Relaxed structures: R-3m MgAl2Se4(0001) on F-43m BP(110)

7 cells of MgAl2Se4(0001) on 6 of BP(110), with [10-10] along [1-10]; the film is strained by +0.2% and −4.6% in the plane and +1.5% along its normal. The learned potential PET-MAD placed the film on the substrate, for up to three pairs of terminations. DFT then relaxed up to 6 Å on each side of the interface, with the rest of the substrate held and the rest of the film rigid, and the same atoms of each slab alone.

The interface (28 Al, 84 B, 14 Mg, 84 P and 56 Se atoms), relaxed in r2SCAN+rVV10:
266
Lattice="-6.4021 0 0 -3.201 -13.5809 0 0 0 60.48" pbc="T T F"
P -6.402 -12.493 6.696
P -3.201 -12.493 6.696
P -6.402 -7.967 6.696
P -3.201 -7.967 6.696
P -6.402 -3.44 6.696
P -3.201 -3.44 6.696
B -8.002 -11.551 7.167
B -4.801 -11.551 7.167
B -8.002 -7.024 7.167
B -4.801 -7.024 7.167
B -4.801 -2.498 7.167
B -1.599 -2.498 7.167
B -6.402 -13.577 8.415
B -3.201 -13.577 8.415
P -8.002 -10.154 8.437
P -4.801 -10.154 8.437
B -6.402 -9.05 8.415
B -3.201 -9.05 8.415
P -4.801 -5.627 8.437
P -1.6 -5.627 8.437
B -6.402 -4.523 8.415
B -3.201 -4.523 8.415
P -4.801 -1.1 8.437
P -1.6 -1.1 8.437
P -6.401 -12.453 10.035
P -3.2 -12.453 10.035
B -8.002 -11.319 10.048
B -4.801 -11.319 10.048
P -6.401 -7.926 10.035
P -3.2 -7.926 10.035
B -8.002 -6.792 10.048
B -4.801 -6.792 10.048
P -6.401 -3.399 10.035
P -3.2 -3.399 10.035
B -4.801 -2.265 10.048
B -1.6 -2.265 10.048
P -8.003 -10.186 11.641
P -4.802 -10.186 11.641
B -6.402 -9.054 11.641
B -3.201 -9.054 11.641
P -4.802 -5.659 11.641
P -1.601 -5.659 11.641
B -6.402 -4.527 11.641
B -3.201 -4.527 11.641
P -4.802 -1.132 11.641
P -1.601 -1.132 11.641
B -3.201 0 11.641
B 0 0 11.641
P -6.402 -12.449 13.242
P -3.201 -12.449 13.242
B -8.003 -11.317 13.242
B -4.802 -11.317 13.242
P -6.402 -7.922 13.242
P -3.201 -7.922 13.242
B -4.802 -6.79 13.242
B -1.601 -6.79 13.242
P -6.402 -3.395 13.242
P -3.201 -3.395 13.242
B -4.802 -2.264 13.242
B -1.601 -2.264 13.242
P -8.003 -10.186 14.842
P -4.802 -10.186 14.842
B -6.402 -9.054 14.842
B -3.201 -9.054 14.842
P -4.802 -5.659 14.842
P -1.601 -5.659 14.842
B -6.402 -4.527 14.842
B -3.201 -4.527 14.842
P -4.802 -1.132 14.842
P -1.601 -1.132 14.842
B -3.201 0 14.842
B 0 0 14.842
P -6.402 -12.449 16.443
P -3.201 -12.449 16.443
B -8.003 -11.317 16.443
B -4.802 -11.317 16.443
P -6.402 -7.922 16.443
P -3.201 -7.922 16.443
B -4.802 -6.79 16.443
B -1.601 -6.79 16.443
P -6.402 -3.395 16.443
P -3.201 -3.395 16.443
B -4.802 -2.264 16.443
B -1.601 -2.264 16.443
P -8.003 -10.186 18.043
P -4.802 -10.186 18.043
B -6.402 -9.054 18.043
B -3.201 -9.054 18.043
P -4.802 -5.659 18.043
P -1.601 -5.659 18.043
B -6.402 -4.527 18.043
B -3.201 -4.527 18.043
P -4.802 -1.132 18.043
P -1.601 -1.132 18.043
B -3.201 0 18.043
B 0 0 18.043
P -6.402 -12.449 19.644
P -3.201 -12.449 19.644
B -8.003 -11.317 19.644
B -4.802 -11.317 19.644
P -6.402 -7.922 19.644
P -3.201 -7.922 19.644
B -4.802 -6.79 19.644
B -1.601 -6.79 19.644
P -6.402 -3.395 19.644
P -3.201 -3.395 19.644
B -4.802 -2.264 19.644
B -1.601 -2.264 19.644
P -8.003 -10.186 21.244
P -4.802 -10.186 21.244
B -6.402 -9.054 21.244
B -3.201 -9.054 21.244
P -4.802 -5.659 21.244
P -1.601 -5.659 21.244
B -6.402 -4.527 21.244
B -3.201 -4.527 21.244
P -4.802 -1.132 21.244
P -1.601 -1.132 21.244
B -3.201 0 21.244
B 0 0 21.244
P -6.403 -12.446 22.845
P -3.202 -12.446 22.846
B -8.003 -11.315 22.847
B -4.802 -11.314 22.847
P -6.403 -7.919 22.846
P -3.202 -7.919 22.846
B -4.802 -6.788 22.847
B -1.601 -6.788 22.847
P -6.403 -3.392 22.846
P -3.202 -3.392 22.845
B -4.802 -2.261 22.847
B -1.601 -2.261 22.847
B -6.403 -9.059 24.439
B -3.202 -9.058 24.44
B -6.403 -4.532 24.44
B -3.202 -4.532 24.439
B -3.202 -0.005 24.439
B -0.001 -0.004 24.44
P -8.004 -10.187 24.456
P -4.802 -10.187 24.456
P -4.803 -5.66 24.456
P -1.602 -5.66 24.456
P -4.803 -1.133 24.456
P -1.601 -1.133 24.456
P -6.404 -12.423 26.054
P -3.203 -12.425 26.059
B -8.005 -11.319 26.06
B -4.803 -11.319 26.06
P -6.404 -7.899 26.057
P -3.203 -7.896 26.057
B -4.804 -6.793 26.06
B -1.601 -6.793 26.06
P -6.404 -3.372 26.058
P -3.202 -3.368 26.054
B -4.804 -2.266 26.059
B -1.601 -2.265 26.06
B -6.403 -9.306 27.322
B -3.203 -9.3 27.323
B -6.403 -4.78 27.323
B -3.202 -4.773 27.318
B -6.404 -0.251 27.324
B -3.203 -0.249 27.318
P -8.007 -10.252 27.791
P -4.801 -10.252 27.791
P -4.799 -5.725 27.79
P -1.605 -5.725 27.79
P -4.802 -1.199 27.79
P -1.604 -1.198 27.791
Se -3.214 -12.341 31.053
Se -6.404 -10.387 31.11
Se -3.214 -8.45 31.055
Se -6.406 -6.521 31.092
Se -3.212 -4.56 31.076
Se -6.411 -2.645 31.07
Se -3.207 -0.678 31.101
Al -5.366 -12.328 32.183
Al -8.583 -10.395 32.157
Al -5.368 -8.449 32.185
Al -2.175 -6.512 32.159
Al -5.378 -4.573 32.176
Al -2.169 -2.629 32.171
Al -5.383 -0.694 32.164
Se -8.74 -10.392 34.436
Se -2.337 -6.511 34.437
Se -2.333 -2.631 34.448
Se -5.537 -0.691 34.442
Se -5.532 -12.33 34.458
Se -5.531 -8.45 34.459
Se -5.534 -4.571 34.452
Mg -3.357 -12.331 35.912
Mg -6.558 -10.391 35.912
Mg -3.357 -8.451 35.912
Mg -6.558 -6.511 35.912
Mg -3.357 -4.571 35.912
Mg -6.558 -2.631 35.912
Mg -3.357 -0.69 35.912
Se -7.581 -12.332 37.373
Se -4.38 -10.392 37.373
Se -7.581 -8.452 37.373
Se -4.38 -6.512 37.373
Se -1.179 -4.571 37.373
Se -4.38 -2.631 37.373
Se -1.179 -0.691 37.373
Al -7.643 -12.331 39.654
Al -4.442 -10.391 39.654
Al -7.643 -8.451 39.654
Al -4.442 -6.511 39.654
Al -1.241 -4.57 39.654
Al -4.442 -2.63 39.654
Al -1.241 -0.69 39.654
Se -3.406 -12.331 40.745
Se -6.607 -10.391 40.745
Se -3.406 -8.451 40.745
Se -6.607 -6.511 40.745
Se -3.406 -4.571 40.745
Se -6.607 -2.631 40.745
Se -3.406 -0.69 40.745
Se -7.571 -12.33 44.131
Se -4.37 -10.39 44.131
Se -7.571 -8.45 44.131
Se -4.37 -6.51 44.131
Se -1.169 -4.57 44.131
Se -4.37 -2.63 44.131
Se -1.169 -0.69 44.131
Al -3.333 -12.331 45.223
Al -6.534 -10.391 45.223
Al -3.333 -8.451 45.223
Al -6.534 -6.511 45.223
Al -3.333 -4.57 45.223
Al -6.534 -2.63 45.223
Al -3.333 -0.69 45.223
Se -3.402 -12.331 47.503
Se -6.603 -10.39 47.503
Se -3.402 -8.45 47.503
Se -6.603 -6.51 47.503
Se -3.402 -4.57 47.503
Se -6.603 -2.63 47.503
Se -3.402 -0.69 47.503
Mg -7.625 -12.331 48.966
Mg -4.424 -10.391 48.966
Mg -7.625 -8.451 48.966
Mg -4.424 -6.511 48.966
Mg -1.223 -4.571 48.966
Mg -4.424 -2.631 48.966
Mg -1.223 -0.69 48.966
Se -5.449 -12.334 50.427
Se -8.65 -10.393 50.427
Se -5.449 -8.453 50.427
Se -2.248 -6.513 50.427
Se -5.449 -4.573 50.427
Se -2.248 -2.633 50.427
Se -5.449 -0.693 50.427
Al -5.615 -12.348 52.702
Al -8.816 -10.408 52.702
Al -5.615 -8.468 52.702
Al -2.414 -6.528 52.702
Al -5.615 -4.588 52.702
Al -2.414 -2.648 52.702
Al -5.615 -0.707 52.702
Se -7.78 -12.348 53.798
Se -4.579 -10.408 53.798
Se -7.78 -8.468 53.798
Se -4.579 -6.528 53.798
Se -1.378 -4.588 53.798
Se -4.579 -2.647 53.798
Se -1.378 -0.707 53.798

The strained slab of R-3m MgAl2Se4(0001) alone (28 Al, 14 Mg and 56 Se atoms), relaxed in r2SCAN+rVV10:
98
Lattice="-6.4021 0 0 -3.201 -13.5809 0 0 0 35.84" pbc="T T F"
Se -3.194 -12.336 6.563
Se -6.396 -10.394 6.563
Se -3.194 -8.454 6.562
Se -6.393 -6.515 6.563
Se -3.191 -4.575 6.563
Se -6.392 -2.635 6.562
Se -3.192 -0.694 6.563
Al -5.358 -12.335 7.658
Al -8.56 -10.396 7.658
Al -5.358 -8.456 7.658
Al -2.156 -6.516 7.658
Al -5.356 -4.575 7.658
Al -2.154 -2.635 7.658
Al -5.357 -0.695 7.658
Se -5.549 -12.33 9.931
Se -8.75 -10.389 9.931
Se -5.549 -8.449 9.931
Se -2.348 -6.509 9.931
Se -5.548 -4.569 9.931
Se -2.348 -2.629 9.931
Se -5.549 -0.689 9.931
Mg -3.372 -12.327 11.392
Mg -6.574 -10.387 11.392
Mg -3.372 -8.447 11.392
Mg -6.574 -6.507 11.392
Mg -3.372 -4.567 11.392
Mg -6.574 -2.627 11.392
Mg -3.372 -0.686 11.392
Se -7.597 -12.328 12.853
Se -4.396 -10.388 12.853
Se -7.597 -8.448 12.853
Se -4.396 -6.508 12.853
Se -1.195 -4.567 12.853
Se -4.396 -2.627 12.853
Se -1.195 -0.687 12.853
Al -7.659 -12.327 15.134
Al -4.457 -10.387 15.134
Al -7.659 -8.447 15.134
Al -4.457 -6.507 15.134
Al -1.256 -4.566 15.134
Al -4.457 -2.626 15.134
Al -1.256 -0.686 15.134
Se -3.422 -12.327 16.226
Se -6.623 -10.387 16.226
Se -3.422 -8.447 16.226
Se -6.623 -6.507 16.226
Se -3.422 -4.567 16.226
Se -6.623 -2.627 16.226
Se -3.422 -0.686 16.226
Se -7.587 -12.326 19.611
Se -4.386 -10.386 19.611
Se -7.587 -8.446 19.611
Se -4.386 -6.506 19.611
Se -1.185 -4.566 19.611
Se -4.386 -2.626 19.611
Se -1.185 -0.686 19.611
Al -3.349 -12.327 20.703
Al -6.55 -10.387 20.703
Al -3.349 -8.447 20.703
Al -6.55 -6.506 20.703
Al -3.349 -4.566 20.703
Al -6.55 -2.626 20.703
Al -3.349 -0.686 20.703
Se -3.417 -12.327 22.983
Se -6.619 -10.386 22.983
Se -3.417 -8.446 22.983
Se -6.618 -6.506 22.983
Se -3.417 -4.566 22.983
Se -6.618 -2.626 22.983
Se -3.417 -0.686 22.983
Mg -7.641 -12.327 24.446
Mg -4.439 -10.387 24.446
Mg -7.641 -8.447 24.446
Mg -4.439 -6.507 24.446
Mg -1.238 -4.567 24.446
Mg -4.439 -2.627 24.446
Mg -1.238 -0.686 24.446
Se -5.464 -12.329 25.907
Se -8.665 -10.389 25.907
Se -5.464 -8.449 25.907
Se -2.263 -6.509 25.907
Se -5.464 -4.569 25.907
Se -2.263 -2.629 25.907
Se -5.464 -0.689 25.907
Al -5.631 -12.344 28.182
Al -8.832 -10.404 28.182
Al -5.631 -8.464 28.182
Al -2.43 -6.524 28.182
Al -5.631 -4.584 28.182
Al -2.43 -2.644 28.182
Al -5.631 -0.703 28.182
Se -7.796 -12.344 29.278
Se -4.595 -10.404 29.278
Se -7.796 -8.464 29.278
Se -4.595 -6.524 29.278
Se -1.393 -4.584 29.278
Se -4.595 -2.643 29.278
Se -1.393 -0.703 29.278
